Relaxed structures from a DFT study of the ligand transfer F* + HCl → Cl* + HF, which hands Cl to a top Al atom (originally bonded to 4 F and 2 O) on amorphous AlOF

They can include metastable forms and reference structures, such as a clean host or a free molecule. Learned potentials proposed many of the starting structures, and made any amorphous part.

A slab (Al36ClF36HO36), relaxed in r2SCAN+rVV10 with the first 50 atoms held:
110
Lattice="11.8 0 0 0 11.8 0 0 0 25" pbc="T T F"
F 10.697 7.894 6
F 9.956 0.698 6.312
F 0.081 10.541 6.388
F 7.578 2.884 6.626
F 10.168 3.12 6.922
Al 11.182 9.065 7.038
F 0.736 4.896 7.112
F 4.406 11.67 7.09
F 0.494 1.266 7.216
F 5.581 4.692 7.21
Al 8.903 1.732 7.39
Al 10.992 11.716 7.613
F 3.149 5.864 7.743
O 7.801 0.434 7.751
O 10.007 10.14 7.834
Al 11.315 3.894 7.93
F 7.989 8.231 7.868
F 2.638 10.022 7.952
Al 6.657 3.512 8.078
O 0.449 8.503 8.326
O 5.63 2.116 8.474
Al 1.987 4.706 8.517
Al 3.735 11.307 8.586
O 10.121 1.186 8.706
Al 4.669 5.369 8.722
Al 6.506 0.613 8.793
F 8.25 3.054 8.789
O 0.904 3.211 8.783
F 10.396 4.955 8.819
Al 1.187 1.349 8.881
O 0.516 11.398 8.9
O 2.969 1.115 9.017
O 3.532 3.892 8.958
O 5.281 7.063 9.12
Al 8.951 9.459 9.069
Al 6.886 7.761 9.151
Al 1.305 9.852 9.228
F 1.041 6.029 9.378
O 5.343 11.234 9.398
Al 4.187 2.355 9.492
O 6.14 4.533 9.494
Al 11.675 7.544 9.806
O 9.956 8.141 9.762
O 7.263 9.385 9.835
O 7.86 6.577 10.014
F 2.766 10.49 10.148
Al 9.255 0.782 10.188
F 3.42 5.972 10.242
F 9.342 10.8 10.253
O 7.462 0.971 10.381
F 0.766 1.455 10.586
O 0.727 8.902 10.715
Al 5.919 10.283 10.809
Al 6.994 5.259 10.899
Al 4.433 7.226 10.886
O 4.869 8.911 10.983
O 4.979 2.052 11.06
Al 9.28 7.044 11.053
O 10.998 6.372 11.151
Al 6.719 2.135 11.522
F 2.423 3.47 11.501
O 10.023 1.197 11.659
O 7.486 3.702 11.732
O 5.575 6.07 11.682
F 11.798 3.483 11.754
F 2.717 1.128 12.028
O 4.713 11.147 11.996
Al 1.174 2.132 12.126
Al 11.63 5.164 12.242
O 3.212 7.779 12.214
O 8.239 5.957 12.297
Al 3.734 9.596 12.269
O 9.198 8.196 12.426
Al 0.611 9.382 12.398
F 6.904 9.866 12.392
Al 4.499 1.056 12.557
O 2.109 10.228 12.845
O 1.415 5.418 12.944
Al 10.568 0.314 13.028
O 10.97 10.266 12.965
O 0.531 0.789 13.123
O 6.329 1.277 13.056
Al 2.83 4.157 13.11
F 10.262 4.706 13.21
F 0.69 7.877 13.244
F 4.1 2.906 13.33
Al 8.318 4.437 13.279
Al 9.275 9.728 13.311
Al 5.43 5.991 13.424
Al 2.366 6.865 13.474
O 8.856 11.457 13.52
F 1.649 2.969 13.72
O 3.765 5.541 13.681
Al 8.178 7.261 13.655
F 6.523 4.737 13.943
O 6.355 7.42 13.884
F 4.663 9.335 13.854
Al 1.892 11.671 13.864
Al 6.428 9.22 14.029
F 3.554 0.481 14.101
F 8.536 2.978 14.081
Al 7.415 0.463 14.161
O 8.173 8.929 14.484
F 8.644 5.926 14.681
F 6.423 10.875 14.713
F 2.485 7.473 15.015
Cl 10.631 1.228 15.38
F 1.407 11.265 15.385
F 7.78 1.079 15.681
H 9.324 1.307 15.658

A slab (Al36ClF36HO36), relaxed in r2SCAN+rVV10 with the first 50 atoms held:
110
Lattice="11.8 0 0 0 11.8 0 0 0 25" pbc="T T F"
F 10.697 7.894 6
F 9.956 0.698 6.312
F 0.081 10.541 6.388
F 7.578 2.884 6.626
F 10.168 3.12 6.922
Al 11.182 9.065 7.038
F 0.736 4.896 7.112
F 4.406 11.67 7.09
F 0.494 1.266 7.216
F 5.581 4.692 7.21
Al 8.903 1.732 7.39
Al 10.992 11.716 7.613
F 3.149 5.864 7.743
O 7.801 0.434 7.751
O 10.007 10.14 7.834
Al 11.315 3.894 7.93
F 7.989 8.231 7.868
F 2.638 10.022 7.952
Al 6.657 3.512 8.078
O 0.449 8.503 8.326
O 5.63 2.116 8.474
Al 1.987 4.706 8.517
Al 3.735 11.307 8.586
O 10.121 1.186 8.706
Al 4.669 5.369 8.722
Al 6.506 0.613 8.793
F 8.25 3.054 8.789
O 0.904 3.211 8.783
F 10.396 4.955 8.819
Al 1.187 1.349 8.881
O 0.516 11.398 8.9
O 2.969 1.115 9.017
O 3.532 3.892 8.958
O 5.281 7.063 9.12
Al 8.951 9.459 9.069
Al 6.886 7.761 9.151
Al 1.305 9.852 9.228
F 1.041 6.029 9.378
O 5.343 11.234 9.398
Al 4.187 2.355 9.492
O 6.14 4.533 9.494
Al 11.675 7.544 9.806
O 9.956 8.141 9.762
O 7.263 9.385 9.835
O 7.86 6.577 10.014
F 2.766 10.49 10.148
Al 9.255 0.782 10.188
F 3.42 5.972 10.242
F 9.342 10.8 10.253
O 7.462 0.971 10.381
F 0.794 1.452 10.59
O 0.726 8.906 10.717
Al 5.921 10.279 10.81
Al 6.999 5.256 10.901
Al 4.438 7.223 10.887
O 4.866 8.909 10.977
O 4.965 2.043 11.071
O 11 6.384 11.149
Al 9.277 7.048 11.054
Al 6.722 2.131 11.524
F 2.411 3.425 11.512
O 10.027 1.203 11.652
F 11.772 3.516 11.72
O 7.484 3.699 11.73
O 5.578 6.066 11.684
O 4.711 11.142 11.992
Al 1.109 2.169 12.127
F 2.674 1.08 12.157
Al 11.632 5.191 12.247
O 3.212 7.778 12.212
O 8.249 5.946 12.298
Al 3.737 9.589 12.269
O 9.19 8.197 12.426
Al 0.605 9.387 12.401
F 6.902 9.845 12.385
Al 4.548 1.043 12.587
O 2.108 10.238 12.848
O 1.428 5.418 12.928
Al 10.538 0.305 13.026
O 10.958 10.263 12.966
O 0.483 0.816 13.107
O 6.345 1.275 13.054
Al 2.829 4.149 13.115
F 10.291 4.74 13.238
F 0.694 7.88 13.245
F 4.085 2.896 13.345
Al 8.328 4.424 13.286
Al 9.255 9.735 13.312
Al 5.44 5.979 13.428
Al 2.377 6.861 13.472
O 8.838 11.467 13.514
F 1.617 2.983 13.725
O 3.77 5.533 13.679
Al 8.18 7.255 13.659
Al 1.961 11.776 13.724
F 4.66 9.322 13.849
F 6.532 4.718 13.942
O 6.356 7.412 13.887
F 8.615 2.946 14.032
Al 6.429 9.219 14.033
F 3.647 0.451 14.129
Al 7.424 0.5 14.219
O 8.173 8.922 14.488
F 8.636 5.914 14.683
F 6.422 10.866 14.693
F 2.483 7.468 15.015
F 1.446 11.494 15.315
Cl 10.649 0.88 15.55
H 0.083 0.365 15.593
F 7.617 1.137 15.721

A slab (Al36ClF36HO36), relaxed in r2SCAN+rVV10 with the first 50 atoms held:
110
Lattice="11.8 0 0 0 11.8 0 0 0 25" pbc="T T F"
F 10.697 7.894 6
F 9.956 0.698 6.312
F 0.081 10.541 6.388
F 7.578 2.884 6.626
F 10.168 3.12 6.922
Al 11.182 9.065 7.038
F 0.736 4.896 7.112
F 4.406 11.67 7.09
F 0.494 1.266 7.216
F 5.581 4.692 7.21
Al 8.903 1.732 7.39
Al 10.992 11.716 7.613
F 3.149 5.864 7.743
O 7.801 0.434 7.751
O 10.007 10.14 7.834
Al 11.315 3.894 7.93
F 7.989 8.231 7.868
F 2.638 10.022 7.952
Al 6.657 3.512 8.078
O 0.449 8.503 8.326
O 5.63 2.116 8.474
Al 1.987 4.706 8.517
Al 3.735 11.307 8.586
O 10.121 1.186 8.706
Al 4.669 5.369 8.722
Al 6.506 0.613 8.793
F 8.25 3.054 8.789
O 0.904 3.211 8.783
F 10.396 4.955 8.819
Al 1.187 1.349 8.881
O 0.516 11.398 8.9
O 2.969 1.115 9.017
O 3.532 3.892 8.958
O 5.281 7.063 9.12
Al 8.951 9.459 9.069
Al 6.886 7.761 9.151
Al 1.305 9.852 9.228
F 1.041 6.029 9.378
O 5.343 11.234 9.398
Al 4.187 2.355 9.492
O 6.14 4.533 9.494
Al 11.675 7.544 9.806
O 9.956 8.141 9.762
O 7.263 9.385 9.835
O 7.86 6.577 10.014
F 2.766 10.49 10.148
Al 9.255 0.782 10.188
F 3.42 5.972 10.242
F 9.342 10.8 10.253
O 7.462 0.971 10.381
F 0.794 1.445 10.611
O 0.75 8.886 10.708
Al 5.929 10.292 10.818
Al 7 5.258 10.901
Al 4.442 7.224 10.897
O 4.895 8.908 11.012
O 4.967 2.036 11.071
Al 9.281 7.047 11.06
O 11.006 6.379 11.157
Al 6.715 2.132 11.522
F 2.431 3.437 11.524
O 10.035 1.213 11.628
O 7.494 3.696 11.72
O 5.584 6.067 11.691
F 0.002 3.494 11.754
O 4.722 11.153 12.005
F 2.67 1.09 12.138
Al 1.155 2.146 12.161
O 3.22 7.787 12.226
Al 11.647 5.179 12.251
O 8.263 5.948 12.296
Al 3.754 9.602 12.293
O 9.201 8.205 12.434
Al 0.65 9.354 12.389
F 6.964 9.914 12.397
Al 4.525 1.051 12.605
O 2.115 10.245 12.844
Al 10.601 0.243 12.896
O 1.44 5.412 12.944
O 10.982 10.24 12.879
O 6.375 1.27 13.056
Al 2.854 4.142 13.131
O 0.459 0.833 13.205
F 10.286 4.71 13.222
F 4.112 2.875 13.334
Al 8.342 4.414 13.271
F 0.702 7.866 13.256
Al 9.295 9.734 13.343
Al 5.46 5.989 13.44
Al 2.395 6.852 13.485
F 1.654 2.976 13.745
O 3.791 5.532 13.681
Al 8.196 7.258 13.664
O 8.998 11.519 13.662
F 6.569 4.732 13.927
O 6.378 7.436 13.876
F 4.699 9.359 13.869
Al 1.899 11.699 13.867
F 8.603 2.913 14.012
Al 6.465 9.248 14.038
F 3.583 0.451 14.148
Al 7.497 0.562 14.227
O 8.202 8.933 14.501
F 8.667 5.924 14.682
F 6.515 10.904 14.694
F 2.512 7.474 15.018
F 1.357 11.243 15.355
F 7.562 1.222 15.748
H 6.322 2.436 16.276
Cl 5.299 3.192 16.539
